Relaxed point defects in SbBi3S6 (P21/m)

Each is one defect in a periodic cell, named by the atoms that it adds and removes. Nearby atoms may have rearranged, and its site needn't be the most stable one. Unless it was free, the lattice is the bulk crystal's, which may come from another functional.

One S vacancy (Bi18S35Sb6, charge +2), relaxed in r2SCAN+rVV10:
59
Lattice="0.0498 0 11.1013 11.3398 0 0.1125 0 11.8833 0" pbc="T T T"
Bi 1.858 2.991 0.319
Bi 1.864 10.882 0.329
Bi 1.912 6.935 0.487
S 7.087 2.98 0.7
S 7.065 6.907 0.722
S 7.097 10.843 0.696
S 10.759 6.93 1.398
S 10.802 3.003 1.488
S 10.809 10.872 1.499
Bi 5.876 0.975 1.99
Bi 5.74 4.931 1.977
Bi 5.753 8.91 1.975
S 2.465 0.992 2.118
S 2.45 4.945 2.179
S 2.453 8.911 2.184
Bi 0.207 1.014 3.42
S 8.122 0.984 3.55
S 8.022 4.943 3.525
S 8.035 8.905 3.525
Bi 0.13 4.934 3.72
Bi 0.129 8.96 3.725
S 5.139 2.951 4.204
S 5.117 6.931 4.229
S 5.148 10.902 4.205
S 1.291 2.925 4.943
S 1.423 6.947 4.91
S 1.256 10.988 4.953
Sb 7.408 2.999 5.168
Sb 7.41 6.919 5.172
Sb 7.418 10.847 5.164
Sb 3.908 1.004 6.078
Sb 3.939 4.994 6.053
Sb 3.938 8.901 6.055
S 9.971 4.925 6.316
S 9.985 8.902 6.326
S 6.195 0.994 7.024
S 6.238 4.942 6.978
S 6.237 8.925 6.98
Bi 11.225 6.913 7.476
S 3.316 2.986 7.72
S 3.366 6.938 7.711
S 3.319 10.885 7.723
Bi 11.274 3.102 7.781
Bi 11.296 10.722 7.791
S 8.932 2.899 8.993
S 8.935 6.931 9.039
S 8.951 10.968 8.993
Bi 5.619 2.977 9.215
Bi 5.672 6.943 9.233
Bi 5.629 10.91 9.215
S 0.611 4.886 9.544
S 0.621 8.953 9.567
S 0.66 0.985 9.681
S 4.373 1.006 10.528
S 4.352 4.986 10.498
S 4.361 8.916 10.499
Bi 9.532 4.972 10.832
Bi 9.545 8.884 10.839
Bi 9.598 0.992 10.86

One S vacancy (Bi18S35Sb6, charge +4), relaxed in r2SCAN+rVV10:
59
Lattice="0.0498 0 11.1013 11.3398 0 0.1125 0 11.8833 0" pbc="T T T"
Bi 1.848 3.007 0.335
Bi 1.84 10.887 0.344
Bi 1.908 6.944 0.531
S 7.077 2.961 0.716
S 7.093 10.882 0.726
S 7.092 6.902 0.797
S 10.763 6.942 1.443
S 10.811 3.002 1.519
S 10.805 10.898 1.538
Bi 5.744 0.978 1.884
Bi 5.685 4.922 1.944
Bi 5.717 8.916 1.967
S 2.495 0.996 2.122
S 2.467 4.947 2.202
S 2.485 8.924 2.202
Bi 0.247 1.023 3.437
S 8.097 1.031 3.534
S 8.014 4.883 3.511
S 8.049 8.966 3.522
Bi 0.13 4.939 3.767
Bi 0.135 8.971 3.765
S 5.051 2.948 4.164
S 5.132 6.924 4.21
S 5.096 10.919 4.157
S 1.442 6.953 4.937
S 1.31 2.931 4.97
S 1.276 11.001 4.979
Sb 7.299 3 5.082
Sb 7.345 10.88 5.102
Sb 7.424 6.929 5.153
Sb 3.944 4.965 6.026
Sb 3.968 8.87 6.036
Sb 3.898 0.983 6.082
S 9.955 4.924 6.325
S 9.977 8.904 6.325
S 6.286 4.885 6.928
S 6.294 8.943 6.933
S 6.214 0.996 7.01
Bi 11.22 6.916 7.487
S 3.337 2.982 7.714
S 3.45 6.931 7.702
S 3.346 10.854 7.727
Bi 11.262 3.102 7.795
Bi 11.274 10.727 7.816
S 8.925 2.92 9.015
S 8.942 10.969 9.017
S 8.941 6.942 9.057
Bi 5.64 2.956 9.191
Bi 5.711 6.914 9.249
Bi 5.65 10.869 9.196
S 0.623 4.886 9.553
S 0.621 8.958 9.583
S 0.669 0.983 9.677
S 4.357 0.978 10.488
S 4.369 4.981 10.479
S 4.391 8.876 10.489
Bi 9.545 4.99 10.838
Bi 9.609 1.004 10.869
Bi 9.552 8.885 10.854

One S vacancy (Bi18S35Sb6, charge -2), loosely relaxed in r2SCAN+rVV10:
59
Lattice="0.0498 0 11.1013 11.3398 0 0.1125 0 11.8833 0" pbc="T T T"
Bi 1.789 2.974 0.268
Bi 1.76 6.983 0.325
Bi 1.766 10.87 0.296
S 7.052 2.95 0.761
S 7.035 6.907 0.776
S 6.974 10.852 0.804
S 10.787 3.034 1.583
S 10.735 6.952 1.584
S 10.761 10.889 1.583
Bi 5.734 4.925 2.011
Bi 5.72 0.94 2.097
S 2.451 0.991 2.093
S 2.489 4.975 2.138
Bi 5.648 8.893 2.083
S 2.441 8.942 2.174
Bi 0.201 1.032 3.517
S 8.073 0.998 3.524
S 8.052 4.951 3.496
S 8.022 8.934 3.492
Bi 0.274 4.951 3.664
Bi 0.132 8.879 3.703
S 5.095 10.922 4.16
S 5.189 2.968 4.28
S 5.147 6.927 4.256
S 1.503 2.946 4.895
S 1.5 6.957 4.958
S 1.23 11.001 5.003
Sb 7.5 3.089 5.181
Sb 7.512 7.047 5.187
Sb 7.564 10.987 5.196
Sb 4.017 0.906 6.122
Sb 4.004 4.91 6.097
Sb 3.987 8.87 6.114
S 9.887 8.597 6.16
S 9.996 4.792 6.268
Bi 10.437 11.544 6.809
S 6.332 0.949 7.034
S 6.307 4.925 7.01
S 6.298 8.881 7.009
Bi 11.267 2.709 7.425
Bi 11.217 6.833 7.453
S 3.427 2.934 7.747
S 3.422 6.906 7.745
S 3.394 10.855 7.751
S 8.989 2.921 9.033
S 8.932 6.915 9.06
S 8.788 10.965 9.113
Bi 5.723 2.968 9.278
Bi 5.728 6.946 9.296
Bi 5.725 10.904 9.29
S 0.626 8.924 9.643
S 0.645 4.971 9.716
S 0.636 0.997 9.754
S 4.386 1.008 10.496
S 4.389 4.95 10.497
S 4.372 8.89 10.512
Bi 9.6 4.94 10.836
Bi 9.612 8.923 10.801
Bi 9.567 1.001 10.863

One S vacancy (Bi18S35Sb6, charge -4), relaxed in r2SCAN+rVV10:
59
Lattice="0.0498 0 11.1013 11.3398 0 0.1125 0 11.8833 0" pbc="T T T"
Bi 1.863 6.977 0.315
Bi 1.846 10.856 0.321
Bi 1.905 2.97 0.384
S 7.11 7.042 0.57
S 7.076 10.736 0.6
S 7.137 2.957 0.73
S 10.814 2.979 1.564
S 10.815 6.931 1.551
S 10.803 10.9 1.553
Bi 5.727 8.878 1.813
Bi 5.871 1.032 2.126
S 2.464 0.974 2.169
Bi 5.879 4.878 2.153
S 2.474 4.967 2.168
S 2.409 8.914 2.18
S 8.229 0.733 3.349
S 8.232 5.178 3.392
S 8.084 8.891 3.474
Bi 0.179 0.997 3.667
Bi 0.192 4.989 3.667
Bi 0.16 8.93 3.689
S 5.187 6.888 4.232
S 5.184 10.926 4.212
Sb 5.976 2.958 4.584
S 1.447 2.99 4.929
S 1.44 6.973 4.926
S 1.429 10.904 4.929
Sb 7.526 6.882 5.033
Sb 7.528 10.91 4.993
Sb 4.104 1.128 5.935
Sb 4.11 4.793 5.898
S 9.982 0.969 6.307
S 10 4.942 6.312
Sb 3.882 8.915 6.289
S 10.002 8.894 6.349
S 6.21 8.917 7.112
S 6.251 0.907 7.175
S 6.246 5.032 7.159
Bi 11.216 2.954 7.547
Bi 11.267 6.913 7.598
Bi 11.242 10.889 7.589
S 3.381 2.972 7.673
S 3.22 7.047 7.838
S 3.235 10.805 7.832
S 8.993 2.974 9.106
Bi 5.545 6.894 9.146
S 8.993 6.924 9.071
S 8.975 10.908 9.084
Bi 5.634 2.969 9.203
Bi 5.564 10.916 9.16
S 0.637 0.995 9.703
S 0.65 4.948 9.693
S 0.601 8.915 9.711
S 4.33 1.055 10.535
S 4.336 4.916 10.531
S 4.253 8.927 10.622
Bi 9.595 0.981 10.924
Bi 9.602 4.96 10.91
Bi 9.456 8.898 10.914

One S vacancy (Bi18S35Sb6, charge +3, atomic moments summing to 0.7 μB), relaxed in r2SCAN+rVV10:
59
Lattice="0.0498 0 11.1013 11.3398 0 0.1125 0 11.8833 0" pbc="T T T"
Bi 1.846 3.002 0.328
Bi 1.847 10.887 0.339
Bi 1.911 6.945 0.508
S 7.072 2.968 0.705
S 7.093 10.868 0.723
S 7.075 6.902 0.758
S 10.761 6.938 1.426
S 10.806 3.005 1.51
S 10.807 10.883 1.528
Bi 5.778 0.978 1.906
Bi 5.692 4.924 1.938
Bi 5.726 8.913 1.971
S 2.48 0.997 2.123
S 2.464 4.948 2.189
S 2.473 8.921 2.197
Bi 0.229 1.018 3.44
S 8.102 1.02 3.543
S 8.014 4.909 3.507
S 8.045 8.924 3.512
Bi 0.136 4.936 3.75
Bi 0.14 8.969 3.754
S 5.073 2.949 4.169
S 5.122 6.922 4.221
S 5.13 10.911 4.183
S 1.435 6.951 4.933
S 1.302 2.929 4.969
S 1.27 10.995 4.979
Sb 7.327 3.005 5.09
Sb 7.392 10.851 5.126
Sb 7.418 6.925 5.155
Sb 3.94 4.972 6.037
Sb 3.959 8.878 6.039
Sb 3.901 0.989 6.082
S 9.961 4.926 6.322
S 9.981 8.901 6.33
S 6.268 4.906 6.944
S 6.21 0.999 7.008
S 6.275 8.929 6.952
Bi 11.222 6.913 7.49
S 3.329 2.98 7.722
S 3.419 6.929 7.702
S 3.347 10.872 7.726
Bi 11.267 3.107 7.795
Bi 11.282 10.729 7.809
S 8.93 2.91 9.01
S 8.946 10.967 9.012
S 8.94 6.939 9.058
Bi 5.641 2.965 9.193
Bi 5.701 6.931 9.246
Bi 5.65 10.89 9.198
S 0.62 4.889 9.556
S 0.62 8.958 9.58
S 0.66 0.988 9.682
S 4.366 0.991 10.502
S 4.36 4.984 10.484
S 4.382 8.898 10.49
Bi 9.545 4.982 10.844
Bi 9.604 0.997 10.873
Bi 9.554 8.886 10.857

One S vacancy (Bi18S35Sb6, charge -1, atomic moments summing to 0.7 μB), loosely relaxed in r2SCAN+rVV10:
59
Lattice="0.0498 0 11.1013 11.3398 0 0.1125 0 11.8833 0" pbc="T T T"
Bi 1.806 2.981 0.242
Bi 1.777 6.974 0.327
Bi 1.775 10.842 0.266
S 7.07 2.957 0.767
S 7.034 6.914 0.784
S 6.997 10.849 0.794
S 10.813 3.017 1.564
S 10.747 6.952 1.588
S 10.783 10.898 1.567
Bi 5.774 0.972 2.033
Bi 5.724 4.935 2.037
Bi 5.636 8.884 2.041
S 2.485 0.97 2.092
S 2.488 4.955 2.126
S 2.456 8.953 2.173
S 8.089 0.98 3.537
Bi 0.284 1.056 3.467
S 8.045 4.954 3.501
S 7.992 8.938 3.491
Bi 0.273 4.95 3.663
Bi 0.152 8.88 3.703
S 5.099 10.912 4.209
S 5.176 2.972 4.283
S 5.13 6.929 4.255
S 1.499 2.958 4.911
S 1.504 6.949 4.949
Sb 7.426 10.936 5.131
S 1.205 11.009 5.057
Sb 7.48 3.1 5.186
Sb 7.495 7.039 5.192
Sb 4 4.912 6.095
S 9.872 8.597 6.144
Sb 3.969 8.858 6.129
Sb 3.978 0.935 6.174
S 9.988 4.801 6.26
Bi 10.391 11.515 6.855
S 6.301 0.947 7.048
S 6.309 4.922 7.006
S 6.295 8.894 6.993
Bi 11.242 2.73 7.445
Bi 11.211 6.836 7.44
S 3.415 2.947 7.774
S 3.427 6.905 7.754
S 3.382 10.86 7.782
S 8.979 2.934 9.039
S 8.939 6.919 9.065
S 8.821 10.958 9.119
Bi 5.733 2.976 9.272
Bi 5.732 6.94 9.307
Bi 5.712 10.909 9.269
S 0.637 8.915 9.642
S 0.638 0.983 9.708
S 0.656 4.973 9.718
S 4.404 1.014 10.517
S 4.396 4.957 10.501
S 4.373 8.891 10.508
Bi 9.607 4.945 10.832
Bi 9.632 8.903 10.826
Bi 9.591 1.003 10.866

One S vacancy (Bi18S35Sb6, charge -3, atomic moments summing to 0.5 μB), relaxed in r2SCAN+rVV10:
59
Lattice="0.0498 0 11.1013 11.3398 0 0.1125 0 11.8833 0" pbc="T T T"
Bi 1.862 6.964 0.336
Bi 1.865 10.865 0.34
Bi 1.901 2.971 0.382
S 7.106 7.024 0.621
S 7.09 10.758 0.637
S 7.121 2.978 0.733
S 10.822 2.973 1.563
S 10.807 6.931 1.562
S 10.817 10.901 1.56
Bi 5.72 8.885 1.852
Bi 5.916 0.963 2.042
Bi 5.828 4.956 2.042
S 2.475 0.981 2.171
S 2.47 4.962 2.172
S 2.43 8.91 2.183
S 8.208 0.806 3.406
S 8.089 5.023 3.496
S 8.074 8.868 3.469
Bi 0.189 0.998 3.672
Bi 0.181 4.976 3.685
Bi 0.171 8.927 3.693
S 5.193 10.92 4.224
S 5.152 6.909 4.253
Sb 5.583 2.983 4.395
S 1.449 2.997 4.937
S 1.439 6.96 4.935
S 1.442 10.906 4.936
Sb 7.546 10.911 4.993
Sb 7.498 6.852 5.057
Sb 4.055 4.89 5.983
Sb 4.095 1.046 6.052
Sb 3.939 8.927 6.217
S 9.983 0.964 6.308
S 9.982 4.94 6.311
S 9.992 8.893 6.334
S 6.258 5.016 7.119
S 6.242 8.922 7.092
S 6.303 0.943 7.157
Bi 11.212 2.954 7.547
Bi 11.244 6.91 7.587
Bi 11.234 10.887 7.574
S 3.391 2.958 7.707
S 3.269 7.058 7.811
S 3.306 10.844 7.806
S 8.992 2.969 9.105
Bi 5.586 6.916 9.136
S 8.984 6.926 9.085
S 8.979 10.896 9.094
Bi 5.667 2.976 9.205
Bi 5.633 10.92 9.16
S 0.651 0.991 9.697
S 0.654 4.95 9.691
S 0.629 8.908 9.709
S 4.375 1.041 10.53
S 4.344 4.944 10.501
S 4.288 8.939 10.597
Bi 9.62 0.976 10.916
Bi 9.614 4.945 10.906
Bi 9.535 8.891 10.913

One interstitial Bi atom (Bi19S36Sb6, charge +1), loosely relaxed in r2SCAN+rVV10:
61
Lattice="0.0498 0 11.1013 11.3398 0 0.1125 0 11.8833 0" pbc="T T T"
Bi 1.767 3.018 0.17
Bi 1.772 10.84 0.185
Bi 1.88 6.93 0.298
S 7.092 2.949 0.692
S 7.094 10.844 0.693
S 7.188 6.904 0.783
S 10.752 3.011 1.441
S 10.75 10.86 1.454
S 10.812 6.928 1.559
S 2.22 0.996 1.899
Bi 5.859 0.966 1.905
Bi 5.756 4.962 1.97
Bi 5.778 8.867 1.997
S 2.48 4.909 2.074
S 2.474 8.95 2.083
S 8.074 0.967 3.466
S 8.104 4.811 3.515
Bi 0.229 5.001 3.527
Bi 0.212 8.887 3.523
S 8.118 8.938 3.501
Bi 11.284 1.002 3.594
S 5.193 3.017 4.133
S 5.234 6.89 4.143
S 5.227 10.796 4.148
Bi 3.413 0.964 4.581
S 1.37 2.889 4.861
S 1.451 6.952 4.857
S 1.346 10.988 4.86
Sb 7.47 2.904 5.101
Sb 7.481 6.801 5.174
Sb 7.497 10.718 5.157
Sb 3.985 5.043 6.11
Sb 3.996 8.816 6.075
S 9.894 0.969 6.246
S 9.995 4.926 6.207
S 9.979 8.898 6.208
S 6.341 4.987 6.925
S 6.349 8.868 6.911
S 5.796 1.005 7.257
Sb 3.277 1.009 7.518
Bi 11.155 2.938 7.494
Bi 11.226 6.91 7.462
Bi 11.151 10.871 7.5
S 3.454 6.944 7.711
S 3.299 10.322 7.93
S 3.31 3.566 7.995
S 8.897 2.987 9.017
S 8.934 6.937 8.98
S 8.898 10.882 9.018
Bi 5.753 3.02 9.244
Bi 5.793 6.932 9.337
Bi 5.725 10.825 9.251
S 0.564 0.988 9.587
S 0.576 5.004 9.61
S 0.579 8.872 9.615
S 4.433 0.998 10.502
S 4.435 5.096 10.626
S 4.434 8.802 10.62
Bi 9.529 0.992 10.811
Bi 9.55 4.977 10.799
Bi 9.55 8.891 10.801

One interstitial Bi atom (Bi19S36Sb6, charge +3), loosely relaxed in r2SCAN+rVV10:
61
Lattice="0.0498 0 11.1013 11.3398 0 0.1125 0 11.8833 0" pbc="T T T"
Bi 1.819 3.112 0.292
Bi 1.917 6.948 0.337
Bi 1.829 10.776 0.298
S 7.08 2.942 0.596
S 7.092 10.843 0.586
S 7.247 6.919 0.757
S 10.833 2.983 1.549
S 10.863 6.94 1.593
S 10.837 10.923 1.551
Bi 5.988 0.953 1.91
Bi 5.795 4.966 1.91
Bi 5.791 8.883 1.903
S 2.557 0.996 2.146
S 2.57 4.97 2.127
S 2.566 8.918 2.134
S 8.11 0.964 3.425
S 8.142 4.805 3.508
S 8.136 8.938 3.492
Bi 0.292 5.001 3.6
Bi 0.273 8.908 3.595
Bi 0.041 1.019 3.658
S 5.193 2.996 3.995
S 5.212 10.81 4.035
S 5.249 6.889 4.174
Bi 3.493 0.973 4.62
S 1.457 2.932 4.946
S 1.53 6.966 4.907
S 1.425 10.977 4.94
Sb 7.43 2.914 5.099
Sb 7.547 6.818 5.101
Sb 7.485 10.747 5.113
Sb 4.027 8.799 6.028
Sb 4.017 5.058 6.071
S 9.917 0.986 6.241
S 10.049 4.97 6.239
S 10.033 8.897 6.239
S 6.371 4.942 6.898
S 6.373 8.903 6.898
S 5.656 1.036 7.022
Bi 11.302 6.933 7.481
Bi 11.169 2.967 7.555
Bi 11.174 10.884 7.569
S 3.532 6.941 7.684
Sb 3.226 1.058 7.789
S 3.296 10.323 7.952
S 3.298 3.616 8.065
S 8.959 3 9.06
Bi 5.79 3.113 9.112
S 9.056 6.951 9.063
Bi 5.741 10.761 9.057
S 8.963 10.906 9.062
Bi 5.905 6.938 9.314
S 0.682 1.006 9.635
S 0.672 4.962 9.697
S 0.673 8.941 9.693
S 4.227 1.015 10.116
S 4.505 8.81 10.547
S 4.526 5.096 10.573
Bi 9.611 1.013 10.847
Bi 9.632 4.988 10.88
Bi 9.629 8.917 10.879

One interstitial Bi atom (Bi19S36Sb6, charge +5), loosely relaxed in r2SCAN+rVV10:
61
Lattice="0.0498 0 11.1013 11.3398 0 0.1125 0 11.8833 0" pbc="T T T"
Bi 1.798 3.111 0.257
Bi 1.82 6.939 0.294
Bi 1.738 10.804 0.297
S 7.033 3.048 0.619
S 7 7.011 0.635
S 7.073 10.848 0.635
S 10.806 2.964 1.539
S 10.789 6.948 1.588
S 10.777 10.927 1.574
Bi 5.631 5.022 1.824
Bi 5.91 0.995 1.934
S 2.786 1.011 2.021
S 2.489 4.969 2.096
S 2.546 8.908 2.063
Bi 5.761 8.954 2.079
S 8.099 0.981 3.437
S 8.032 4.95 3.438
S 8.024 8.964 3.46
Bi 0.196 5.016 3.565
Bi 0.285 8.887 3.57
Bi 11.092 0.984 3.892
S 5.198 3.006 3.993
S 5.162 10.898 4.049
S 5.151 6.994 4.222
Bi 3.291 1.07 4.531
S 1.305 2.909 4.899
S 1.484 6.943 4.892
S 1.387 11.005 4.914
Sb 7.461 3.082 5.068
Sb 7.511 6.893 5.118
Sb 7.421 10.879 5.106
Sb 3.982 4.929 5.948
Sb 4.011 8.682 6.078
S 9.977 4.947 6.207
S 9.96 8.907 6.166
S 9.833 0.952 6.312
S 6.326 4.935 6.831
S 6.352 8.884 6.92
S 5.955 0.944 7.076
Bi 11.186 6.937 7.442
Bi 11.166 10.846 7.522
Bi 11.147 2.995 7.61
S 3.46 6.774 7.612
Sb 3.544 0.897 7.774
S 3.273 3.355 7.894
S 3.438 9.97 8.433
S 8.919 2.993 9.071
Bi 5.852 6.899 9.116
S 8.963 6.955 9.062
Bi 6.211 10.866 9.091
S 8.981 10.89 9.086
Bi 5.85 3.13 9.21
S 0.647 0.999 9.585
S 0.608 4.939 9.651
S 0.567 8.94 9.709
S 4.398 0.992 10.121
S 4.254 8.968 10.07
S 4.405 5.063 10.463
Bi 9.656 1.032 10.91
Bi 9.56 4.964 10.867
Bi 9.54 8.871 10.946

One interstitial Bi atom (Bi19S36Sb6, charge -1), relaxed in r2SCAN+rVV10:
61
Lattice="0.0498 0 11.1013 11.3398 0 0.1125 0 11.8833 0" pbc="T T T"
Bi 1.924 7.263 0.127
Bi 1.671 11.093 0.191
Bi 1.781 3.031 0.26
S 7.041 2.698 0.746
S 7.078 6.794 0.733
S 6.929 10.686 0.797
S 10.703 2.97 1.432
S 10.618 10.993 1.416
S 10.898 6.951 1.504
Bi 5.734 4.839 1.899
Bi 5.658 0.815 1.999
S 2.278 9.26 1.965
S 2.33 0.997 2.082
S 3.477 6.512 2.076
Bi 5.63 8.692 2.059
Bi 2.596 4.218 2.927
S 7.954 0.812 3.524
S 7.974 8.703 3.52
S 8.017 4.754 3.57
Bi 0.086 9.053 3.596
Bi 0.111 0.997 3.728
Bi 11.166 5.315 3.7
S 5.07 10.691 4.238
S 5.154 2.778 4.366
S 5.251 6.742 4.423
S 1.336 7.109 4.836
S 1.368 10.911 4.93
S 1.452 2.647 5.165
Sb 7.474 2.696 5.233
Sb 7.557 6.697 5.237
Sb 7.372 10.651 5.168
Sb 3.911 0.955 6.101
Sb 3.952 8.785 6.124
Sb 4.045 4.857 6.151
S 9.857 8.906 6.218
S 9.808 1.009 6.28
S 10.009 4.952 6.275
S 6.252 0.797 7.041
S 6.327 4.789 7.097
S 6.249 8.806 7.056
Bi 11.16 6.978 7.515
Bi 11.049 10.906 7.526
Bi 11.165 2.943 7.579
S 3.405 2.844 7.792
S 3.369 6.801 7.781
S 3.305 10.741 7.757
S 8.84 3.099 9.044
S 8.896 6.977 9.02
S 8.755 10.874 9.028
Bi 5.608 10.796 9.21
Bi 5.741 2.799 9.261
Bi 5.735 6.809 9.271
S 0.429 0.999 9.481
S 0.475 9.041 9.539
S 0.626 4.996 9.569
S 4.321 0.879 10.523
S 4.44 4.774 10.491
S 4.383 8.76 10.524
Bi 9.46 1.128 10.85
Bi 9.622 5.035 10.815
Bi 9.465 9.047 10.819

One interstitial Bi atom (Bi19S36Sb6, charge -3), loosely relaxed in r2SCAN+rVV10:
61
Lattice="0.0498 0 11.1013 11.3398 0 0.1125 0 11.8833 0" pbc="T T T"
Bi 1.765 10.649 0.035
Bi 1.999 3.048 0.052
Bi 1.769 6.865 0.356
S 7.304 3.058 0.64
S 7.175 10.788 0.697
S 7.091 7.009 0.769
S 10.905 2.903 1.156
S 10.808 10.863 1.366
S 10.724 6.897 1.489
S 2.608 0.865 1.704
Bi 5.335 1.407 1.757
Bi 5.299 4.529 1.912
Bi 5.761 8.923 1.951
S 2.357 4.795 2.077
S 2.391 8.881 2.066
Bi 10.432 1.599 3.55
S 7.915 4.866 3.536
S 8 8.999 3.532
S 7.604 1.013 3.61
Bi 0.151 8.891 3.638
Bi 11.109 4.663 3.969
Bi 1.977 1.201 4.208
S 5.093 6.973 4.238
S 5.021 10.916 4.485
S 5.024 2.971 4.588
S 1.401 7.015 4.889
S 1.574 10.574 5.047
Sb 7.363 6.916 5.133
Sb 7.424 3.029 5.238
Sb 7.371 10.865 5.231
S 1.642 3.736 5.398
S 10.147 0.964 6.228
S 9.925 8.832 6.237
Sb 3.957 8.908 6.17
S 9.874 4.871 6.333
Sb 4.017 5.018 6.257
Sb 4.228 0.962 6.413
S 6.332 8.868 7.043
S 6.422 5.084 7.123
S 6.559 0.961 7.275
Bi 11.32 6.916 7.377
Bi 11.261 10.769 7.5
Bi 11.318 2.962 7.611
S 3.534 3.073 7.914
S 3.374 6.954 7.93
S 3.453 10.806 7.918
S 9.005 2.954 8.986
S 8.941 6.899 9.011
S 8.967 10.815 8.974
Bi 6.005 3.069 9.227
Bi 5.836 7.011 9.348
Bi 5.919 10.808 9.355
S 0.685 0.893 9.479
S 0.667 4.943 9.575
S 0.577 8.785 9.565
S 4.58 1.079 10.332
S 4.462 4.972 10.508
S 4.392 8.93 10.596
Bi 9.634 0.911 10.776
Bi 9.545 4.929 10.804
Bi 9.427 8.853 10.911

One interstitial Bi atom (Bi19S36Sb6, charge +2, atomic moments summing to 0.6 μB), loosely relaxed in r2SCAN+rVV10:
61
Lattice="0.0498 0 11.1013 11.3398 0 0.1125 0 11.8833 0" pbc="T T T"
Bi 1.827 3.062 0.238
Bi 1.837 10.821 0.244
Bi 1.924 6.938 0.315
S 7.114 2.957 0.654
S 7.119 10.846 0.653
S 7.237 6.92 0.775
S 10.82 2.998 1.496
S 10.824 10.896 1.5
S 10.862 6.943 1.576
Bi 5.922 0.969 1.88
S 2.382 1.002 2.04
Bi 5.793 4.976 1.953
Bi 5.795 8.878 1.959
S 2.552 4.941 2.107
S 2.543 8.94 2.113
S 8.09 0.973 3.435
S 8.144 4.829 3.507
S 8.145 8.945 3.499
Bi 0.28 5.012 3.56
Bi 0.268 8.897 3.561
Bi 11.328 1.013 3.689
S 5.203 3.014 4.071
S 5.223 10.813 4.099
S 5.256 6.901 4.176
Bi 3.436 0.98 4.622
S 1.421 2.918 4.899
S 1.516 6.963 4.884
S 1.402 10.989 4.901
Sb 7.471 2.938 5.088
Sb 7.538 6.844 5.147
Sb 7.502 10.756 5.123
Sb 4.035 5.043 6.108
Sb 4.04 8.821 6.065
S 9.915 0.979 6.249
S 10.045 4.944 6.223
S 10.029 8.905 6.227
S 6.386 4.966 6.921
S 6.387 8.89 6.906
S 5.802 1.018 7.165
Bi 11.186 2.951 7.525
Bi 11.282 6.924 7.477
Bi 11.184 10.886 7.539
Sb 3.322 1.033 7.605
S 3.517 6.946 7.706
S 3.329 10.34 7.968
S 3.335 3.577 8.05
S 8.96 2.998 9.044
S 9.016 6.947 9.024
S 8.961 10.898 9.047
Bi 5.812 3.066 9.198
Bi 5.774 10.803 9.184
Bi 5.865 6.942 9.326
S 0.668 1.001 9.613
S 0.651 4.984 9.65
S 0.651 8.912 9.652
S 4.379 1.009 10.314
S 4.502 5.098 10.607
S 4.485 8.811 10.595
Bi 9.616 1.005 10.837
Bi 9.621 4.987 10.842
Bi 9.618 8.904 10.847

One interstitial Bi atom (Bi19S36Sb6, charge +4, atomic moments summing to 0.7 μB), loosely relaxed in r2SCAN+rVV10:
61
Lattice="0.0498 0 11.1013 11.3398 0 0.1125 0 11.8833 0" pbc="T T T"
Bi 1.827 3.117 0.258
Bi 1.902 6.944 0.311
Bi 1.831 10.771 0.28
S 7.088 2.974 0.623
S 7.12 10.835 0.636
S 7.186 6.927 0.734
S 10.838 2.975 1.525
S 10.839 10.926 1.534
S 10.859 6.946 1.585
Bi 5.978 0.975 1.933
Bi 5.743 4.979 1.896
Bi 5.761 8.891 1.92
S 2.561 4.966 2.104
S 2.562 8.919 2.112
S 2.569 1.002 2.153
S 8.102 0.974 3.439
S 8.09 4.856 3.484
S 8.073 8.929 3.484
Bi 0.282 5.012 3.58
Bi 0.284 8.903 3.584
Bi 11.347 1.013 3.754
S 5.191 3.002 4.008
S 5.179 10.827 4.052
S 5.189 6.909 4.216
Bi 3.441 1.004 4.611
S 1.428 2.934 4.938
S 1.527 6.965 4.894
S 1.426 10.983 4.946
Sb 7.448 2.964 5.088
Sb 7.521 6.854 5.11
Sb 7.453 10.768 5.117
Sb 4.01 5.046 6.06
Sb 4.026 8.791 6.057
S 9.908 0.98 6.235
S 10.024 4.967 6.208
S 10.003 8.899 6.201
S 6.351 4.936 6.909
S 6.364 8.91 6.916
S 5.804 0.989 7.08
Bi 11.165 2.971 7.536
Bi 11.257 6.935 7.452
Bi 11.165 10.877 7.532
S 3.5 6.922 7.693
Sb 3.417 0.98 7.839
S 3.281 3.507 8.065
S 3.318 10.292 8.099
S 8.954 3.01 9.059
S 9.031 6.951 9.06
S 8.961 10.894 9.063
Bi 5.887 3.102 9.156
Bi 5.947 10.789 9.157
Bi 5.888 6.937 9.277
S 0.707 1.006 9.577
S 0.663 4.958 9.684
S 0.659 8.939 9.688
S 4.331 0.997 10.176
S 4.494 5.065 10.508
S 4.485 8.857 10.476
Bi 9.663 1.015 10.844
Bi 9.62 4.991 10.876
Bi 9.622 8.902 10.888
